Relaxed structures: amorphous Ge89Ga11 oxide

A learned potential made each cell by melting and quenching, and DFT then relaxed it at 0 K.

A cell of the glass, with its volume free (Ga4Ge30O66), relaxed in r2SCAN+rVV10:
100
Lattice="11.6282 0 0 0 11.6282 0 0 0 11.6282" pbc="T T T"
Ge 2.354 1.152 0.024
Ge 11.432 5.421 0.266
Ge 6.473 3.24 0.429
O 4.805 3.784 0.35
Ge 2.201 9.599 0.48
O 5.159 6.692 0.556
O 9.861 4.787 0.659
Ge 8.401 5.724 0.769
O 1.877 11.265 0.815
O 2.746 5.504 1.099
Ge 4.479 5.263 1.246
O 6.581 1.732 1.312
O 2.169 2.341 1.266
O 7.236 4.555 1.327
O 0.308 6.325 1.707
O 4.943 10.795 1.685
O 8.708 7.073 1.817
O 2.561 8.436 1.771
Ge 1.962 6.656 2.141
O 7.503 9.527 2.535
O 4.933 5.18 2.947
Ge 7.002 1.601 3.02
Ge 2.561 2.314 2.955
Ge 5.974 10.243 3.005
O 8.755 1.741 3.103
Ge 8.341 8.116 3.138
O 4.278 2.419 3.185
O 1.939 3.829 3.641
O 2.016 0.843 3.718
O 2.592 6.824 3.734
Ga 3.306 8.531 3.732
O 6.418 0.136 3.778
O 5.014 9.085 3.847
O 10.992 3.004 3.86
O 9.855 8.613 3.885
O 6.682 3.048 3.953
Ge 5.081 3.774 3.992
O 7.326 7.193 4.247
Ge 9.389 2.648 4.454
O 2.151 9.586 4.574
Ge 0.681 3.609 4.845
O 11.237 0.083 4.933
O 8.898 4.207 5.15
Ge 1.224 0.712 5.28
O 4.699 3.969 5.644
Ge 10.063 8.889 5.619
O 0.287 4.996 5.789
O 9.159 1.659 5.903
O 1.134 2.334 5.959
Ge 7.527 7.254 5.969
O 9.12 10.322 6.086
Ge 10.035 0.182 6.211
O 0.027 8.946 6.245
Ge 1.669 9.614 6.24
O 9.197 7.547 6.392
O 6.346 8.349 6.624
O 1.834 11.35 6.554
O 7.114 5.665 6.684
Ge 8.471 4.439 6.824
O 3.913 6.481 6.887
Ga 5.038 5.128 6.975
Ge 11.565 5.045 7.506
O 2.549 8.996 7.564
O 7.724 3.174 7.722
O 10.84 0.353 7.763
O 9.827 4.999 7.773
O 0.673 6.565 7.882
Ga 3.346 7.518 8.206
O 5.923 10.551 8.221
Ge 6.336 8.869 8.282
O 0.73 3.808 8.47
O 5.306 4.463 8.649
O 5.72 1.588 8.651
O 8.372 0.346 8.893
Ge 6.416 3.178 8.893
O 7.897 8.548 9.002
Ge 6.656 0.213 9.139
O 5.023 7.971 9.126
O 11.366 8.833 9.114
Ge 10.039 0.692 9.279
Ge 0.7 7.374 9.434
O 10.36 2.32 9.833
O 2.414 7.369 9.834
Ge 0.367 2.974 9.965
O 1.475 1.627 10.224
O 7.188 3.1 10.48
O 11.268 6.501 10.533
O 10.732 11.305 10.535
Ge 10.891 9.578 10.62
Ge 7.988 8.245 10.748
O 6.467 11.446 10.84
O 7.996 6.484 10.867
Ga 4.942 8.008 11.009
O 4.002 0.841 11.148
O 3.822 9.606 11.205
O 0.665 4.013 11.337
O 6.505 8.901 11.388
O 9.435 8.989 11.383
O 0.665 8.994 11.562
Ge 4.965 11.089 11.621

A cell of the glass, with its volume free (Ga4Ge30O66), relaxed in r2SCAN+rVV10:
100
Lattice="11.5922 0 0 0 11.5922 0 0 0 11.5922" pbc="T T T"
O 7.851 9.68 0.013
O 10.054 2.394 0.086
O 7.211 0.963 0.24
Ge 2.411 0.805 0.257
O 3.929 4.147 0.356
Ge 2.402 9.164 0.649
Ge 9.748 4.017 0.74
O 8.105 4.484 0.738
Ge 6.36 4.302 0.765
O 10.133 8.412 0.877
O 2.901 10.824 0.859
O 1.38 4.717 1.318
Ge 8.884 9.517 1.411
O 2.398 1.978 1.547
Ge 2.791 3.696 1.552
O 5.907 2.905 1.712
O 5.769 5.649 1.733
O 9.698 11.025 1.708
Ge 6.686 1.356 1.859
O 2.213 8.63 2.301
O 10.379 4.188 2.356
O 5.544 0.25 2.546
O 11.07 1.399 2.817
O 8.136 1.595 2.809
O 7.897 9.176 2.784
Ge 9.537 0.565 3.02
O 3.464 4.051 3.111
Ge 5.714 6.073 3.437
Ge 11.063 3.027 3.463
O 4.597 7.427 3.486
Ge 3.262 8.492 3.678
O 7.309 6.664 3.841
Ga 4.399 0.288 3.925
O 0.993 3.48 4.113
O 3.092 1.442 4.306
Ge 7.839 8.263 4.275
O 4.055 9.998 4.258
Ge 2.683 3.126 4.386
O 9.34 11.466 4.626
O 9.888 2.814 4.735
O 5.284 4.99 4.746
O 9.453 8.093 4.937
O 2.189 8.005 4.965
O 0.101 10.132 4.959
O 10.477 5.405 5.422
O 6.861 9.063 5.439
O 5.311 0.147 5.639
O 7.804 4.464 5.599
Ga 5.305 9.842 5.755
Ge 10.618 11.248 5.794
O 3.017 3.874 5.93
Ge 9.44 4.055 5.863
Ge 1.001 8.931 5.861
Ge 10.139 6.981 6.099
Ge 6.163 4.416 6.157
O 11.485 1.102 6.296
O 5.772 2.712 6.332
O 0.003 7.752 6.669
Ge 4.919 1.332 6.913
O 1.786 9.958 7.03
O 3.167 1.374 7.149
O 4.635 9.359 7.342
O 9.941 10.593 7.253
Ge 2.614 3.039 7.419
O 9.755 3.299 7.423
O 9.138 6.53 7.467
Ge 11.126 2.22 7.596
O 5.979 5.356 7.581
O 0.93 3.26 7.744
Ge 3.075 9.452 8.075
O 5.475 0.77 8.471
O 3.716 3.572 8.62
O 2.601 7.888 8.687
O 8.336 8.944 8.71
Ge 9.303 10.399 8.848
Ge 8.946 7.335 9.014
O 10.851 1.381 9.109
Ga 6.314 5.67 9.314
O 3.081 10.638 9.363
O 8.15 11.582 9.427
Ge 4.443 0.085 9.715
O 4.508 6.078 9.844
O 10.53 7.456 9.788
O 7.764 6.486 9.94
Ge 3.096 7.086 10.136
O 10.528 10.243 10.112
Ga 4.147 4.207 10.192
O 1.876 5.823 10.319
O 1.018 3.213 10.581
O 6.063 4.205 10.564
O 5.555 10.663 10.584
O 3.663 1.332 10.704
Ge 11.412 1.903 10.684
Ge 7.219 11.122 10.849
Ge 10.918 8.734 10.922
O 1.039 8.723 11.241
O 0.774 0.565 11.284
Ge 0.796 4.838 11.26
O 10.671 5.154 11.318
O 3.587 8.126 11.46

A cell of the glass, with its volume free (Ga4Ge30O66), relaxed in r2SCAN+rVV10:
100
Lattice="12.0643 0 0 0 12.0643 0 0 0 12.0643" pbc="T T T"
O 7.871 1.996 0.36
Ge 8.39 3.694 0.745
O 10.132 3.591 0.839
O 2.645 11.109 1.02
Ge 1.452 6.983 1.285
O 8.915 6.671 1.427
Ge 10.312 7.726 1.418
O 11.842 7.005 1.85
O 0.131 10.34 1.811
O 2.307 5.525 1.891
O 2.263 8.346 2.035
Ge 1.839 10.046 2.123
O 7.926 4.321 2.356
O 9.838 8.954 2.592
Ge 8.429 5.921 2.95
Ge 10.975 10.188 3.057
O 10.213 11.734 3.23
O 2.907 3.243 3.48
Ge 2.797 5.013 3.467
O 2.345 10.554 3.722
O 8.435 1.715 3.757
O 5.601 1.899 3.949
O 4.419 5.557 3.91
O 9.899 6.206 3.93
O 7.175 6.76 3.886
O 11.848 9.505 4.43
Ge 9.196 0.312 4.509
Ge 4.036 2.419 4.544
O 1.518 5.667 4.485
Ge 7.122 2.373 4.738
O 6.935 4.125 4.925
O 7.985 11.155 4.918
Ge 1.379 9.879 5.013
O 3.303 0.942 5.094
Ge 5.348 4.871 5.244
Ge 9.973 7.189 5.398
O 9.598 8.923 5.483
Ge 7.114 7.077 5.647
O 2.01 8.367 5.592
Ge 1.191 6.824 5.731
O 10.284 0.417 5.872
O 4.347 3.561 5.884
O 0.662 1.904 5.962
O 6.827 8.771 6.02
Ge 8.213 9.847 6.038
Ge 1.938 0.732 6.107
O 11.545 6.978 6.09
O 7.7 1.681 6.235
O 1.263 11.193 6.157
O 5.76 6.191 6.308
O 8.638 6.548 6.38
Ge 11.255 1.449 6.873
O 10.4 2.958 7.175
O 1.86 6.152 7.192
O 5.407 1.206 7.557
O 8.49 10.551 7.648
O 2.512 0.708 7.82
Ga 7.096 1.764 7.934
O 11.703 0.605 8.307
O 11.364 5.245 8.482
Ge 4.016 1.382 8.554
O 1.576 9.959 8.563
O 8.076 3.108 8.74
Ge 9.846 3.661 8.662
Ge 1.002 5.847 8.656
Ga 1.102 11.745 8.835
O 3.638 3.017 8.944
O 9.019 5.26 9.034
O 6.054 10.377 9.192
Ge 7.718 10.894 9.155
O 0.204 7.374 9.303
O 5.688 5.018 9.391
O 7.645 0.625 9.474
O 9.443 7.784 9.476
O 1.995 4.896 9.613
Ge 10.396 6.329 9.601
Ge 0.673 9.044 9.723
O 11.21 9.945 9.691
Ga 7.383 4.554 9.808
O 4.147 0.431 9.994
Ge 4.631 3.844 10.145
O 10.541 3.069 10.15
O 5.978 2.576 10.357
Ge 9.874 9.168 10.48
Ge 5.107 11.123 10.471
O 8.533 10.266 10.56
O 1.531 11.993 10.586
O 3.923 9.998 10.985
Ge 6.921 1.332 11.136
O 10.812 5.747 11.198
O 1.348 9.231 11.332
Ge 2.339 10.707 11.408
Ge 11.154 4.012 11.547
Ga 2.094 4.816 11.476
O 3.815 4.173 11.614
O 7.749 4.698 11.566
O 1.701 6.606 11.698
O 6.199 11.888 11.656
O 0.713 3.721 11.983
O 10.479 8.577 11.974

A cell of the glass, with its volume free (Ga4Ge31O68), relaxed in r2SCAN+rVV10:
103
Lattice="11.1475 0 0 0 11.1475 0 0 0 11.1475" pbc="T T T"
O 8.539 0.707 0.015
Ga 4.121 4.45 0.008
Ge 5.533 0.94 0.088
O 8.999 9.043 0.145
O 7.148 6.622 0.22
O 0.593 9.535 0.438
O 6.177 10.465 0.365
O 2.51 5.301 0.972
Ge 10.423 8.453 1.014
O 4.868 7.627 1.102
O 5.338 4.638 1.32
O 0.374 6.877 1.402
O 4.541 1.162 1.525
Ge 3.271 7.021 1.522
O 0.204 3.329 1.591
Ge 8.694 0.922 1.751
Ge 7.497 7.036 1.874
O 9.27 7.039 1.866
O 10.415 0.648 2.053
Ga 1.817 3.925 2.087
Ge 6.33 10.04 2.067
O 8.603 2.59 2.249
O 7.216 8.63 2.503
O 10.472 9.102 2.647
O 7.39 0.18 2.674
Ge 10.125 3.235 2.819
O 2.667 8.142 2.824
O 4.784 9.837 2.826
Ge 10.639 6.242 2.907
Ge 4.41 2.061 3.012
O 3.944 6.008 3.048
O 1.824 10.87 3.005
O 3.014 3.07 3.076
Ge 5.423 4.841 3.069
Ge 0.061 10.596 3.059
O 9.615 4.871 3.242
O 6.859 6.015 3.194
Ge 3.174 9.865 3.44
O 5.739 3.104 3.455
O 1.143 5.189 3.451
O 4.233 0.802 4.266
O 10.794 2.593 4.322
O 10.961 7.27 4.298
Ga 3.582 7.28 4.371
O 10.58 10.844 4.676
O 5.424 5.14 4.962
O 5.293 7.806 5.014
O 3.226 9.126 5.059
Ge 1.296 5.049 5.217
Ga 6.725 6.605 5.257
Ge 10.646 1.251 5.452
O 2.552 6.319 5.638
O 8.475 6.951 5.592
Ge 10.161 6.882 5.829
O 6.774 0.777 5.86
Ge 5.024 0.986 5.862
O 2.017 3.681 5.976
O 10.963 5.314 6.089
Ge 4.758 9.044 6.33
O 0.96 1.171 6.4
O 4.69 2.612 6.375
O 7.233 3.547 6.52
Ge 5.533 4.196 6.497
O 9.362 1.55 6.565
O 4.421 10.748 6.741
Ge 7.698 1.885 6.85
O 6.451 8.926 6.916
O 6.52 5.839 7.055
O 10.763 7.975 7.072
Ge 1.46 2.606 7.252
Ge 3.298 6.342 7.375
O 3.885 7.963 7.432
O 4.14 4.845 7.481
O 2.823 2.171 8.214
O 9.475 5.183 8.231
O 0.128 3.066 8.264
Ge 7.777 5.66 8.306
O 1.808 6.395 8.313
Ge 0.695 7.801 8.43
O 7.5 1.719 8.594
Ge 6.949 8.687 8.556
O 8.042 7.328 8.769
O 1.532 9.309 8.752
O 7.761 10.165 8.975
Ge 10.434 4.156 9.311
O 6.957 4.481 9.338
O 10.433 10.764 9.37
O 5.602 8.374 9.625
O 4.533 0.798 9.823
Ge 2.996 1.645 9.852
Ge 7.632 2.926 9.859
O 4.546 5.796 10.006
O 11.087 7.331 9.973
Ge 0.848 10.31 10.037
Ge 8.943 10.432 10.204
O 9.292 3.284 10.333
O 1.744 0.591 10.429
O 0.547 4.77 10.375
Ge 5.538 7.037 10.728
Ge 1.133 6.325 10.934
O 3.089 2.993 10.953
O 6.502 2.407 11.107
O 2.467 7.486 11.106

A cell of the glass, with its volume free (Ga4Ge31O68), relaxed in r2SCAN+rVV10:
103
Lattice="11.874 0 0 0 11.874 0 0 0 11.874" pbc="T T T"
Ge 6.145 4.925 0.068
O 2.87 6.445 0.077
O 1.834 1.13 0.16
O 9.386 4.26 0.187
O 6.059 9.249 0.174
O 11.115 11.766 0.329
O 11.443 2.658 0.572
O 4.633 4.217 0.564
Ge 9.624 2.62 0.706
Ga 0.268 4.451 0.922
Ge 7.353 10.081 0.915
Ge 0.324 1.075 1.044
Ge 3.244 5.108 1.175
O 1.979 3.95 1.294
O 1.489 10.142 1.388
O 7.14 5.084 1.506
Ge 3.254 10.159 1.681
O 6.766 11.502 1.775
O 8.11 8.9 1.969
O 3.921 8.695 2.236
O 9.348 1.979 2.311
O 11.288 4.959 2.416
O 3.915 11.549 2.444
O 9.638 11.06 2.541
O 3.512 5.911 2.719
O 0.078 0.939 2.767
O 5.505 1.907 2.792
Ge 5.56 0.163 2.9
O 10.732 8.404 2.96
Ge 6.784 5.578 3.142
Ge 9.313 9.436 3.096
Ge 10.216 0.706 3.219
O 6.069 7.166 3.17
Ge 4.334 7.348 3.249
O 5.588 4.528 3.924
Ge 11.479 4.668 4.086
O 8.253 5.496 4.084
Ge 5.969 2.858 4.192
O 1.383 7.584 4.218
O 7.708 2.696 4.41
Ge 11.517 7.698 4.358
O 5.971 11.521 4.527
O 10.32 3.465 4.636
O 8.558 9.337 4.708
O 1.154 4.214 4.764
O 10.065 0.487 4.903
O 10.925 6.151 4.874
O 4.022 7.807 4.911
Ge 8.691 4.037 4.988
O 5.282 2.186 5.648
Ge 2.431 8.072 5.556
O 11.125 8.764 5.704
O 1.899 9.703 5.92
Ge 5.907 0.58 6.043
Ge 9.443 8.925 6.146
Ga 9.211 0.403 6.483
Ge 1.183 3.832 6.486
O 1.311 2.081 6.661
O 8.59 4.2 6.706
O 7.454 0.537 6.828
O 4.576 11.829 6.973
O 2.669 4.513 7.092
O 2.327 7.342 7.131
O 8.882 7.578 7.092
O 9.524 10.416 7.184
O 0.297 11.508 7.348
O 10.324 1.658 7.388
O 11.647 4.294 7.388
Ge 1.324 10.094 7.533
Ge 0.173 1.318 7.729
Ga 9.997 3.584 7.67
Ge 2.878 5.945 8.054
O 0.051 9.165 8.371
O 4.564 5.819 8.537
O 2.795 10.261 8.456
Ge 4.049 11.505 8.587
Ge 8.473 7.477 8.824
O 6.752 7.709 8.826
Ge 10.409 9.979 8.752
O 3.195 0.957 9.423
O 0.484 1.673 9.438
O 9.548 3.373 9.399
O 1.751 5.935 9.365
O 9.403 8.788 9.534
Ge 5.348 6.972 9.603
O 5.351 11.011 9.597
O 10.206 11.5 9.573
O 8.941 6.077 9.736
O 4.2 8.237 9.829
Ge 1.707 0.752 10.298
Ge 8.713 4.466 10.401
O 1.068 10.968 10.353
O 7.026 4.028 10.718
Ga 4.957 9.637 10.698
Ge 1.436 6.571 10.945
O 0.995 8.285 10.96
O 5.88 6.475 11.194
Ge 9.659 11.795 11.221
O 8.942 1.504 11.417
O 0.069 5.672 11.492
Ge 1.617 9.783 11.495
O 8.51 10.564 11.569
O 3.408 10.129 11.726

A cell of the glass, with its volume free (Ga2Ge31O65), relaxed in r2SCAN+rVV10:
98
Lattice="11.5187 0 0 0 11.5187 0 0 0 11.5187" pbc="T T T"
Ge 1.391 6.25 0.081
Ge 0.862 11.059 0.118
O 10.333 5.035 0.21
Ge 4.646 6.515 0.172
O 8.837 7.391 0.258
O 1.467 4.538 0.443
O 7.545 4.75 0.36
O 5.506 10.321 0.471
O 6.098 2.265 0.568
Ge 11.44 3.743 0.567
O 1.816 9.712 0.676
O 4.823 4.816 0.809
O 9.271 1.125 0.867
O 5.615 7.531 1.163
O 0.657 7.24 1.326
O 0.484 0.448 1.592
Ge 5.912 9.166 1.733
Ge 8.788 7.834 1.947
Ge 1.584 8.603 1.994
Ge 10.543 1.322 2.073
O 11.026 3.02 2.099
O 7.63 9.112 2.078
Ge 6.072 2.137 2.318
O 3.134 8.032 2.583
O 10.194 8.627 2.619
O 6.45 0.511 2.719
Ga 4.222 4.448 2.717
O 7.345 3.292 2.77
O 2.544 5.214 2.803
O 8.718 6.254 2.75
O 4.547 2.704 2.917
O 5.276 9.63 3.302
O 0.957 9.359 3.443
O 9.92 0.981 3.648
O 4.896 5.96 3.617
Ge 3.269 6.609 3.621
Ge 6.008 11.035 4.098
Ge 10.937 8.945 4.168
Ge 9.511 6.004 4.288
O 11.283 5.974 4.284
Ge 7.67 3.425 4.474
O 9.059 4.432 4.848
O 7.595 10.681 4.784
Ge 8.826 0.443 4.935
O 9.168 7.649 5.007
O 10.231 10.275 5.035
O 4.752 0.284 5.065
O 7.772 1.838 5.147
O 2.482 6.756 5.203
O 6.263 4.037 5.3
Ge 0.809 6.504 5.588
O 0.219 8.221 5.717
O 2.924 9.748 5.845
Ge 4.036 10.933 6.424
O 9.434 0.472 6.627
Ge 8.776 7.762 6.767
Ga 1.517 9.265 6.843
Ge 10.338 10.519 6.836
Ge 6.241 3.798 7.029
O 9.462 6.159 7.043
O 5.548 10.241 7.022
O 0.7 5.743 7.144
O 7.08 7.792 7.089
O 0.432 10.639 7.387
O 5.439 2.296 7.452
O 5.448 5.265 7.464
O 7.906 3.734 7.603
O 9.499 9.137 7.556
O 3.226 0.29 7.722
Ge 5.882 8.793 7.907
O 4.464 7.781 7.959
Ge 9.081 4.868 8.182
O 1.716 8.175 8.248
O 0.792 1.819 8.305
Ge 1.494 6.505 8.547
O 10.494 3.92 8.573
Ge 4.559 6.165 8.613
O 2.948 5.54 8.811
Ge 2.235 1.057 8.956
Ge 5.072 2.024 9.149
Ge 10.924 2.365 9.223
O 9.573 1.253 9.422
O 3.386 2.262 9.537
O 8.553 5.839 9.527
O 5.672 0.476 9.648
O 6.27 9.165 9.56
O 5.855 3.5 9.764
O 0.579 6.378 10.036
O 5.437 6.227 10.153
O 1.931 0.082 10.367
Ge 6.359 10.642 10.489
O 8.069 10.759 10.72
Ge 9.453 0.242 10.876
O 11.489 2.455 10.894
O 10.828 10.666 10.91
Ge 8.829 5.734 11.238
Ge 6.126 3.883 11.435
O 3.003 6.955 11.405
